Relaxed structures: P42/mnm Bi2MgO6(110) on Amm2 BaTiO3(010)

1 cell of Bi2MgO6(110) on 3 of BaTiO3(010), with [1-10] along [10-1]; the film is strained by +1.8% and −0.1% in the plane and +0.2% along its normal. The learned potential PET-MAD placed the film on the substrate, for up to three pairs of terminations. DFT then relaxed up to 6 Å on each side of the interface, with the rest of the substrate held and the rest of the film rigid, and the same atoms of each slab alone.

The interface (21 Ba, 28 Bi, 14 Mg, 147 O and 21 Ti atoms), relaxed in r2SCAN+rVV10:
231
Lattice="3.9716 5.6833 0 -7.9432 5.6833 0 0 0 57.6" pbc="T T F"
O -5.959 7.101 6.999
O -1.988 7.101 6.999
O 1.984 7.101 6.999
Ba 0.003 0.006 8.059
Ba -3.968 5.689 8.059
Ba 0.003 5.689 8.059
Ti -1.976 2.628 8.242
O -3.977 3.015 8.156
O -0.005 3.015 8.156
Ti -5.948 8.311 8.242
Ti -1.976 8.311 8.242
O -3.977 8.698 8.156
O -5.961 4.432 9.543
O -1.989 4.432 9.543
O 1.982 4.432 9.543
O -1.985 1.513 9.662
O -5.957 7.196 9.662
O -1.985 7.196 9.662
O -0.003 0.065 10.992
Ba -3.969 2.854 11.042
Ba 0.003 2.854 11.042
Ti -5.951 5.599 10.988
Ti -1.98 5.599 10.988
Ti 1.992 5.599 10.988
O -3.975 5.748 10.992
O -0.003 5.748 10.992
Ba -3.969 8.537 11.042
O -5.957 4.354 12.405
O -1.986 4.354 12.405
O 1.986 4.354 12.405
O -1.986 1.513 12.452
O -5.957 7.196 12.452
O -1.986 7.196 12.452
Ba 0 0.007 13.846
Ti -1.986 2.783 13.846
O -3.972 2.919 13.846
O 0 2.919 13.846
Ba -3.972 5.691 13.846
Ba 0 5.691 13.846
Ti -5.957 8.466 13.846
Ti -1.986 8.466 13.846
O -3.972 8.603 13.846
O -1.986 1.513 15.24
O -5.957 7.196 15.24
O -1.986 7.196 15.24
O -5.957 4.354 15.286
O -1.986 4.354 15.286
O 1.986 4.354 15.286
O 0 0.078 16.68
Ba -3.972 2.849 16.68
Ba 0 2.849 16.68
Ti -5.957 5.625 16.68
Ti -1.986 5.625 16.68
Ti 1.986 5.625 16.68
O -3.972 5.761 16.68
O 0 5.761 16.68
Ba -3.972 8.532 16.68
O -1.986 1.513 18.12
O -5.957 4.354 18.074
O -1.986 4.354 18.074
O 1.986 4.354 18.074
O -5.957 7.196 18.12
O -1.986 7.196 18.12
Ba 0 0.007 19.514
Ti -1.986 2.783 19.514
O -3.972 2.919 19.514
O 0 2.919 19.514
Ba -3.972 5.691 19.514
Ba 0 5.691 19.514
Ti -5.957 8.466 19.514
Ti -1.986 8.466 19.514
O -3.972 8.603 19.514
O -1.976 1.536 20.892
O -5.946 7.156 20.879
O -1.99 7.183 20.935
O -5.937 4.332 20.959
O 1.991 4.321 20.953
O -1.971 4.358 20.992
O 0.032 0.057 22.299
Ba -4.006 2.867 22.292
Ba 0.014 2.859 22.337
Ti -2.043 5.65 22.348
Ti -6.064 5.718 22.35
O 0.044 5.774 22.333
Ba -4.003 8.539 22.345
Ti 1.94 5.587 22.364
O -3.905 5.721 22.384
O -5.93 7.164 23.606
O -1.897 1.444 23.764
O -6.012 4.335 23.802
O -1.904 4.362 23.823
O 2 4.418 23.762
O -1.95 7.125 23.914
Ti -2.017 2.763 24.976
O -3.865 2.904 24.97
Ti -2.104 8.653 25.047
O 0.049 2.921 25.135
O -3.962 8.549 25.117
Ba 0.012 5.771 25.16
Ba -3.971 5.638 25.265
Ti -6.085 8.21 25.277
Ba 3.714 5.514 25.621
O -6.12 6.743 26.168
O -2.086 1.761 26.56
O -1.692 9.633 26.58
O 2.273 3.449 27.138
O -2.998 6.958 27.323
O -0.507 4.945 27.43
O -3.03 4.186 28.383
Bi -2.357 2.137 28.61
Bi -5.153 3.969 28.624
Bi 0.866 4.097 28.645
O -0.508 7.627 28.584
Bi -4.372 7.819 28.554
O -0.243 2.265 28.654
O 2.204 5.781 28.693
Mg -1.778 5.931 28.695
O -5.595 6.063 28.735
O -3.288 9.659 28.762
Mg -7.636 6.006 28.95
O -5.747 8.714 29.897
O -0.462 4.976 30.03
O -3.06 6.93 29.983
O -2.389 2.18 30.735
O -5.063 4.006 30.745
O -7.691 5.957 30.843
Bi -1.095 1.215 32.121
O 0.143 2.938 32.101
Mg -3.731 3.092 32.063
O -2.539 4.834 32.092
Bi -6.365 4.972 32.118
Bi -0.425 4.982 32.103
O 1.685 5.135 32.063
O -5.173 6.733 32.094
Bi -3.072 6.898 32.075
O -0.959 7.044 32.107
Mg -5.719 8.77 32.062
O -3.64 8.94 32.097
O -2.429 2.132 33.405
O -5.035 4.049 33.403
O -7.704 5.932 33.443
O -0.444 4.972 34.201
O -3.049 6.895 34.2
O -5.721 8.773 34.162
Bi -2.405 2.137 35.512
O -0.31 2.293 35.516
Bi -5.061 4.041 35.511
Bi 0.899 4.046 35.513
O -2.946 4.194 35.511
O 2.123 5.787 35.514
Mg -7.705 5.933 35.512
Mg -1.748 5.933 35.511
O -5.619 6.074 35.512
O -0.549 7.666 35.509
Bi -4.397 7.815 35.511
O -3.185 9.567 35.511
O -0.443 4.974 36.824
O -3.05 6.89 36.822
O -5.719 8.773 36.862
O -2.43 2.131 37.62
O -5.035 4.054 37.619
O -7.707 5.932 37.581
Bi -1.087 1.205 38.932
O 0.137 2.946 38.933
Mg -3.734 3.091 38.93
O -2.535 4.824 38.928
Bi -6.383 4.974 38.93
Bi -0.419 4.979 38.931
O 1.676 5.135 38.935
O -5.17 6.726 38.93
Bi -3.075 6.883 38.93
O -0.96 7.036 38.93
Mg -5.719 8.775 38.931
O -3.633 8.916 38.931
O -2.429 2.132 40.243
O -5.035 4.049 40.241
O -7.704 5.932 40.282
O -0.444 4.972 41.039
O -3.049 6.895 41.038
O -5.721 8.773 41
Bi -5.061 4.041 42.349
O -2.946 4.194 42.349
Mg -1.748 5.933 42.349
O -0.549 7.666 42.347
Bi -4.397 7.815 42.349
O -3.185 9.567 42.349
Bi -2.405 2.137 42.35
O -0.31 2.293 42.354
Bi 0.899 4.046 42.351
O 2.123 5.787 42.352
Mg -7.705 5.933 42.35
O -5.619 6.074 42.35
O -0.443 4.974 43.662
O -3.05 6.89 43.66
O -5.719 8.773 43.701
O -7.707 5.932 44.419
O -2.43 2.131 44.458
O -5.035 4.054 44.457
Bi -1.083 1.198 45.723
Mg -3.736 3.088 45.715
Bi -6.385 4.98 45.722
O 0.135 2.918 45.781
O -2.537 4.814 45.753
Bi -0.424 4.979 45.788
O 1.694 5.135 45.785
O -5.191 6.724 45.777
Bi -3.073 6.88 45.786
O -0.961 7.043 45.756
Mg -5.721 8.773 45.817
O -3.631 8.941 45.784
O -2.439 2.163 47.059
O -5.025 4.017 47.058
O -7.703 5.932 47.086
O -0.426 4.968 47.883
O -3.081 6.875 47.881
O -5.722 8.766 47.932
Bi -2.39 2.112 49.089
Bi -5.087 4.051 49.088
Mg -7.71 5.925 49.068
O -0.335 2.222 49.342
Bi 0.886 4.042 49.33
O 2.164 5.811 49.329
Mg -1.755 5.921 49.335
O -5.668 6.035 49.337
Bi -4.389 7.806 49.328
O -3.171 9.624 49.324
O -2.981 4.159 49.441
O -0.528 7.681 49.422
O -0.427 4.955 50.512
O -3.079 6.891 50.512
O -5.722 8.765 50.609

The strained slab of P42/mnm Bi2MgO6(110) alone (28 Bi, 14 Mg and 84 O atoms), relaxed in r2SCAN+rVV10:
126
Lattice="3.9716 5.6833 0 -7.9432 5.6833 0 0 0 38.4" pbc="T T F"
O -5.705 8.751 7.506
O -0.419 4.953 7.632
O -3.047 6.864 7.632
O -2.957 4.149 8.73
O -0.51 7.669 8.732
O -0.321 2.212 8.807
Bi 0.9 4.027 8.787
O 2.178 5.796 8.809
Mg -1.733 5.909 8.831
O -5.645 6.022 8.807
Bi -4.366 7.79 8.786
O -3.146 9.607 8.808
Bi -2.375 2.097 9.038
Bi -5.063 4.039 9.038
Mg -7.691 5.909 9.05
O -5.704 8.751 10.187
O -0.401 4.956 10.266
O -3.064 6.863 10.265
O -7.689 5.912 11.04
O -2.422 2.141 11.07
O -5.013 4 11.069
Bi -0.407 4.961 12.342
Bi -3.056 6.863 12.341
Mg -5.703 8.754 12.301
Bi -1.067 1.178 12.403
O 0.151 2.898 12.357
Mg -3.717 3.07 12.414
O -2.519 4.798 12.381
Bi -6.368 4.963 12.402
O 1.713 5.118 12.359
O -5.176 6.706 12.361
O -0.943 7.026 12.38
O -3.614 8.927 12.355
O -2.412 2.114 13.675
O -5.019 4.03 13.672
O -7.688 5.913 13.713
O -5.704 8.755 14.431
O -0.428 4.954 14.47
O -3.032 6.877 14.469
Bi -2.388 2.119 15.782
O -0.293 2.275 15.785
Bi -5.044 4.023 15.78
Bi 0.916 4.028 15.782
O -2.929 4.176 15.78
O 2.14 5.769 15.783
Mg -7.688 5.915 15.781
Mg -1.731 5.914 15.78
O -5.602 6.056 15.782
O -0.533 7.648 15.778
Bi -4.38 7.797 15.781
O -3.168 9.549 15.78
O -0.427 4.956 17.093
O -3.033 6.872 17.091
O -5.702 8.755 17.132
O -2.414 2.112 17.889
O -5.018 4.035 17.888
O -7.69 5.913 17.85
Bi -1.07 1.186 19.201
O 0.154 2.927 19.202
Mg -3.717 3.073 19.199
O -2.519 4.806 19.198
Bi -6.366 4.955 19.2
Bi -0.402 4.96 19.201
O 1.692 5.117 19.204
O -5.154 6.707 19.199
Bi -3.058 6.864 19.199
O -0.944 7.017 19.199
Mg -5.702 8.757 19.2
O -3.616 8.898 19.201
O -2.412 2.114 20.513
O -5.019 4.03 20.51
O -7.688 5.913 20.551
O -0.428 4.954 21.308
O -3.032 6.877 21.307
O -5.704 8.755 21.269
Bi -2.388 2.119 22.62
O -0.293 2.275 22.623
Bi -5.044 4.023 22.618
Bi 0.916 4.028 22.62
O -2.929 4.176 22.618
O 2.14 5.769 22.621
Mg -7.688 5.915 22.619
Mg -1.731 5.914 22.618
O -5.602 6.056 22.62
O -0.533 7.648 22.617
Bi -4.38 7.797 22.619
O -3.168 9.549 22.618
O -0.427 4.956 23.932
O -3.033 6.872 23.929
O -5.702 8.755 23.97
O -2.414 2.112 24.727
O -5.018 4.035 24.726
O -7.69 5.913 24.688
Bi -1.067 1.179 25.992
Mg -3.72 3.069 25.985
O -2.52 4.795 26.023
Bi -6.368 4.962 25.992
O -5.174 6.706 26.046
O -0.944 7.025 26.026
O 0.152 2.9 26.051
Bi -0.407 4.961 26.058
O 1.71 5.117 26.054
Bi -3.057 6.862 26.055
Mg -5.705 8.754 26.086
O -3.614 8.923 26.053
O -2.423 2.144 27.329
O -5.009 3.999 27.328
O -7.687 5.914 27.355
O -0.409 4.95 28.152
O -3.064 6.856 28.15
O -5.706 8.748 28.202
Mg -7.693 5.907 29.337
Bi -2.373 2.094 29.359
Bi -5.07 4.032 29.358
O -0.319 2.204 29.611
Bi 0.903 4.024 29.599
O 2.181 5.793 29.599
Mg -1.739 5.903 29.604
O -5.651 6.016 29.606
Bi -4.372 7.788 29.598
O -3.155 9.606 29.593
O -2.965 4.14 29.711
O -0.511 7.663 29.691
O -0.41 4.936 30.781
O -3.062 6.873 30.782
O -5.705 8.747 30.879
